Relaxed surfaces of In2O3 (R-3c)

Miller indices refer to the conventional cell with roughly a = 5.5 Å, c = 14.5 Å. A slab's termination, or an adsorbate's site, needn't be the most stable one. Unless it was free, the lattice is the bulk crystal's, which may come from another functional.

A (11-20) slab (24 In and 36 O atoms), relaxed in r2SCAN+rVV10 with the first 22 atoms held:
60
Lattice="5.7793 0 0 0.55 7.9574 0 0 0 30.3215" pbc="T T F"
O 0.412 5.968 12.157
O 3.302 5.968 12.667
O 0.913 0.81 12.972
O 5.142 3.169 12.972
In 4.617 1.135 13.786
In 1.437 2.844 13.786
In 4.892 5.114 13.786
In 1.712 6.822 13.786
O 1.188 4.789 14.601
O 5.417 7.148 14.601
O 3.027 1.989 14.905
O 0.137 1.989 15.416
O 4.077 4.789 15.72
O 2.527 7.148 15.72
In 1.727 1.135 16.535
In 4.327 2.844 16.535
In 2.002 5.114 16.535
In 4.602 6.822 16.535
O 3.802 0.81 17.35
O 2.252 3.169 17.35
O 0.412 5.968 17.654
O 3.302 5.968 18.165
O 3.302 5.968 7.195
O 0.879 0.826 7.543
O 5.175 3.153 7.543
In 4.715 1.174 8.329
In 1.339 2.805 8.329
In 4.747 5.061 8.261
In 1.857 6.875 8.261
O 1.162 4.821 9.008
O 5.442 7.115 9.008
O 3.027 1.989 9.324
O 0.137 1.989 10.018
O 4.059 4.789 10.255
O 2.545 7.147 10.255
In 1.984 5.123 11.002
In 4.62 6.813 11.002
In 1.743 1.12 11.058
In 4.311 2.858 11.058
O 3.81 0.809 11.833
O 2.244 3.17 11.833
O 0.921 0.809 18.489
O 5.134 3.17 18.489
In 4.633 1.12 19.263
In 1.422 2.858 19.263
In 4.874 5.123 19.319
In 1.731 6.813 19.319
O 1.169 4.789 20.066
O 5.435 7.147 20.066
O 3.027 1.989 20.303
O 0.137 1.989 20.998
O 4.052 4.821 21.314
O 2.553 7.115 21.314
In 1.825 1.174 21.993
In 4.229 2.805 21.993
In 1.857 5.061 22.061
In 4.747 6.875 22.061
O 3.769 0.826 22.779
O 2.285 3.153 22.779
O 0.412 5.968 23.127
